Relaxed surfaces of KCrZrS4 (P2/m)

Miller indices refer to the conventional cell with roughly a = 6.3 Å, b = 3.6 Å, c = 7.7 Å, beta = 105.8°. A slab's termination, or an adsorbate's site, needn't be the most stable one. Unless it was free, the lattice is the bulk crystal's, which may come from another functional.

A (001) slab (8 Cr, 8 K, 32 S and 8 Zr atoms), relaxed in r2SCAN+rVV10:
56
Lattice="7.2989 0 0 0 12.1779 0 0 0 30.3975" pbc="T T F"
K 3.649 1.829 8.039
K 0 7.918 8.039
S 0 5.669 10.04
S 3.649 5.677 10.037
S 0 11.766 10.037
S 3.649 11.758 10.04
S 1.806 2.819 10.124
S 5.493 2.819 10.124
S 1.844 8.908 10.124
S 5.455 8.908 10.124
Zr 1.813 0.668 11.486
Zr 5.486 0.668 11.486
Cr 0 3.705 11.489
Cr 3.649 3.709 11.482
Zr 1.836 6.757 11.486
Zr 5.463 6.757 11.486
Cr 0 9.798 11.482
Cr 3.649 9.794 11.489
S 1.822 4.603 12.849
S 5.477 4.603 12.849
S 1.827 10.692 12.849
S 5.471 10.692 12.849
S 0 1.74 12.933
S 3.649 1.736 12.922
S 0 7.825 12.922
S 3.649 7.829 12.933
K 3.649 5.537 15.203
K 0 5.579 15.194
K 0 11.626 15.203
K 3.649 11.668 15.194
S 1.822 0.424 17.549
S 5.477 0.424 17.549
S 0 3.288 17.465
S 3.649 3.292 17.476
S 1.827 6.513 17.549
S 5.471 6.513 17.549
S 0 9.381 17.476
S 3.649 9.377 17.465
Cr 0 1.322 18.908
Cr 3.649 1.319 18.915
Zr 1.813 4.36 18.912
Zr 5.486 4.36 18.912
Cr 0 7.408 18.915
Cr 3.649 7.411 18.908
Zr 1.836 10.449 18.912
Zr 5.463 10.449 18.912
S 1.806 2.209 20.273
S 5.493 2.209 20.273
S 1.844 8.298 20.273
S 5.455 8.298 20.273
S 0 5.439 20.36
S 3.649 5.448 20.358
S 0 11.537 20.358
S 3.649 11.528 20.36
K 3.649 3.199 22.359
K 0 9.288 22.359

A (210) slab (10 Cr, 10 K, 40 S and 10 Zr atoms), relaxed in r2SCAN+rVV10 with the first 22 atoms held:
70
Lattice="11.0473 0 0 -2.6822 13.1491 0 0 0 27.1959" pbc="T T F"
S 6.603 6.25 12.32
S -0.262 12.824 12.32
Cr 0 0 12.463
K 5.524 0 12.463
K -1.341 6.575 12.463
Cr 4.183 6.575 12.463
S 8.627 0.325 12.607
S 1.762 6.899 12.607
S 8.945 3.68 13.611
Zr 6.409 4.054 13.598
S 3.874 4.429 13.585
S 2.08 10.254 13.611
Zr -0.455 10.629 13.598
S 8.056 11.003 13.585
S 0.009 1.209 14.589
S 4.192 7.784 14.589
K 3.112 1.534 14.733
Cr 8.636 1.534 14.733
Cr 1.771 8.108 14.733
K 7.295 8.108 14.733
S 6.216 1.859 14.876
S -0.649 8.433 14.876
S 4.117 9.469 7.53
S -0.133 10.528 7.961
Cr 1.938 9.81 8.276
K -1.487 7.819 8.588
S 6.674 6.841 8.67
S 2.494 0.579 8.788
S 9 1.483 8.875
S 1.806 7.701 9.176
Zr 4.44 7.678 9.181
Zr 0.232 0.801 9.43
K 5.256 11.666 9.576
S 2.114 11.286 10.034
S 8.987 4.857 10.097
Cr -0.286 11.648 10.078
K 1.294 4.731 10.207
Cr 6.58 5.173 10.29
S 4.202 5.396 10.309
S 8.318 11.792 10.393
Zr 8.763 2.624 11.143
S 6.271 2.935 11.275
S -0.574 9.467 11.304
S 4.529 8.801 11.353
Zr 1.937 9.085 11.403
S 0.293 2.154 11.458
S 1.478 5.955 15.738
Zr 8.199 12.172 15.792
S 5.608 12.457 15.842
S 6.548 5.173 15.921
S -0.337 11.791 15.892
Zr 4.055 5.484 16.053
S 1.818 9.465 16.803
S 8.617 2.712 16.887
Cr 6.239 2.935 16.906
K 0.478 3.378 16.99
S 3.832 3.251 17.099
Cr -0.625 9.61 17.117
S 8.022 9.972 17.162
K 4.88 9.593 17.619
Zr 1.539 7.308 17.766
S -0.035 0.407 18.02
Zr 8.379 0.429 18.015
S 3.819 6.626 18.32
S -0.722 7.529 18.407
S 6.145 1.268 18.526
K 3.259 0.289 18.609
Cr 8.199 11.447 18.92
S -0.778 10.729 19.236
S 6.019 11.787 19.666

A (10-1) slab (2 Cr, 2 K, 8 S and 2 Zr atoms), relaxed in r2SCAN+rVV10 with the first 7 atoms held:
14
Lattice="3.6494 0 0 0 8.2927 0 0 0 24.2373" pbc="T T F"
S 0 0.412 10.375
Zr 1.825 6.932 10.692
S 0 5.16 11.01
S 1.825 7.19 13.227
K 0 1.426 13.416
Cr 0 5.572 13.416
S 1.825 3.954 13.605
S 1.825 1.396 7.499
Cr 0 0.019 8.086
K 0 3.864 8.157
S 1.825 6.614 8.17
S 0 6.022 15.827
Zr 1.825 4.209 16.015
S 0 2.661 16.659

A (31-1) slab (12 Cr, 12 K, 48 S and 12 Zr atoms), relaxed in r2SCAN+rVV10 with the first 28 atoms held:
84
Lattice="11.0473 0 0 3.5428 16.8403 0 0 0 24.6485" pbc="T T F"
S 6.285 2.478 11.325
S 8.056 10.898 11.325
Zr 8.821 2.121 11.438
S 6.603 5.98 11.387
Cr 4.183 6.331 11.438
K 9.706 6.331 11.438
Zr 10.592 10.541 11.438
S 8.374 14.4 11.387
Cr 5.954 14.751 11.438
K 11.478 14.751 11.438
S 1.762 6.683 11.489
S 3.534 15.103 11.489
S 11.356 1.764 11.552
S 13.128 10.184 11.552
S 3.874 4.567 13.097
S 5.645 12.987 13.097
Cr 0 0 13.21
K 5.524 0 13.21
Zr 6.409 4.21 13.21
S 4.192 8.069 13.16
Cr 1.771 8.42 13.21
K 7.295 8.42 13.21
Zr 8.181 12.63 13.21
S 5.963 16.489 13.16
S 8.627 0.351 13.261
S 8.945 3.853 13.324
S 10.399 8.772 13.261
S 10.717 12.273 13.324
S 6.808 2.761 7.71
S 2.026 6.696 7.655
S 8.579 11.181 7.71
S 3.797 15.117 7.655
S 11.101 1.86 7.775
S 6.66 5.959 7.752
S 12.873 10.28 7.775
S 8.432 14.379 7.752
Cr 8.86 2.163 8.246
Cr 10.632 10.583 8.246
Zr 4.345 6.274 8.254
Zr 6.116 14.695 8.254
K 5.531 0.335 8.959
K 7.302 8.755 8.96
Zr 0.117 0.072 9.435
Zr 1.889 8.492 9.435
K 1.14 4.148 9.525
K 2.911 12.568 9.525
S 8.618 0.306 9.59
S 8.981 3.971 9.641
Cr 6.585 4.283 9.552
S 10.389 8.726 9.59
S 10.752 12.391 9.641
Cr 8.356 12.704 9.552
S 4.169 4.463 9.782
S 4.427 8.136 9.818
S 5.941 12.883 9.782
S 6.199 16.556 9.818
S 1.527 6.615 14.83
S 3.298 15.035 14.83
S 11.061 1.868 14.866
S 12.832 10.288 14.867
S 6.249 2.36 15.008
S 8.02 10.78 15.008
Cr 8.645 2.048 15.097
K 3.043 2.183 15.123
S 6.612 6.026 15.058
Cr 10.416 10.468 15.097
K 4.814 10.603 15.123
S 8.383 14.446 15.058
Zr 4.065 6.259 15.214
Zr 5.837 14.679 15.214
K 9.699 5.996 15.689
K 11.471 14.416 15.689
Zr 10.885 0.057 16.395
Cr 6.37 4.168 16.403
Zr 12.656 8.477 16.395
Cr 8.141 12.588 16.403
S 8.57 0.373 16.897
S 8.422 3.571 16.938
S 4.129 4.471 16.874
S 10.341 8.793 16.897
S 10.194 11.991 16.938
S 5.9 12.891 16.873
S 3.928 8.055 16.994
S 5.699 16.475 16.993

A (21-2) slab (10 Cr, 10 K, 40 S and 10 Zr atoms), relaxed in r2SCAN+rVV10 with the first 28 atoms held:
70
Lattice="8.2927 0 0 2.851 18.215 0 0 0 27.1594" pbc="T T F"
S 4.469 7.866 11.843
S 10.041 16.973 11.843
Zr 4.211 3.425 11.994
Zr 9.783 12.532 11.994
S 9.526 8.091 12.146
S 6.805 17.199 12.146
S 5.984 1.772 12.831
S 3.263 10.88 12.831
Cr 2.851 6.516 13.086
K 6.997 6.516 13.086
K 4.277 15.624 13.086
Cr 8.423 15.624 13.086
S 2.439 2.152 13.34
S 8.011 11.26 13.34
S 4.469 4.941 14.026
S 10.041 14.048 14.026
Zr 4.211 0.5 14.177
Zr 9.783 9.607 14.177
S 1.233 5.167 14.328
S 6.805 14.274 14.328
S 3.263 7.955 15.014
S 8.835 17.063 15.014
Cr 2.851 3.591 15.268
K 6.997 3.591 15.268
K 4.277 12.699 15.268
Cr 8.423 12.699 15.268
S 8.011 8.335 15.523
S 5.29 17.443 15.523
S 4.34 4.845 7.861
S 9.911 13.953 7.861
K 1.371 3.668 8.46
K 6.942 12.775 8.46
S 2.543 8.013 8.935
S 8.116 17.12 8.935
Cr 5.516 3.304 9.131
Cr 2.796 12.412 9.131
S 7.091 1.73 9.412
S 4.37 10.837 9.412
Zr 3.925 6.306 9.831
Zr 9.497 15.413 9.831
S 3.912 1.897 9.959
S 9.484 11.005 9.959
Cr 5.595 0.299 10.836
S 5.959 4.831 10.758
Cr 2.874 9.407 10.836
S 3.238 13.938 10.758
K 1.222 0.594 10.993
K 6.794 9.702 10.993
S 2.33 5.014 11.184
S 7.901 14.121 11.184
S 4.498 2.07 16.188
S 1.777 11.177 16.188
S 1.208 2.145 16.333
S 6.78 11.252 16.333
Zr 1.428 6.774 16.531
Zr 7 15.881 16.531
S 3.291 5.018 17.213
S 8.862 14.125 17.213
Cr 2.993 0.785 17.358
Cr 8.565 9.892 17.359
K 5.256 7.644 17.503
K 10.828 16.751 17.503
S 8.083 5.258 17.883
S 5.362 14.365 17.883
Zr 1.571 3.609 18.181
Zr 7.143 12.716 18.181
S 1.831 8.404 18.275
S 7.403 17.511 18.275
S 2.515 1.776 19.432
S 8.087 10.883 19.432
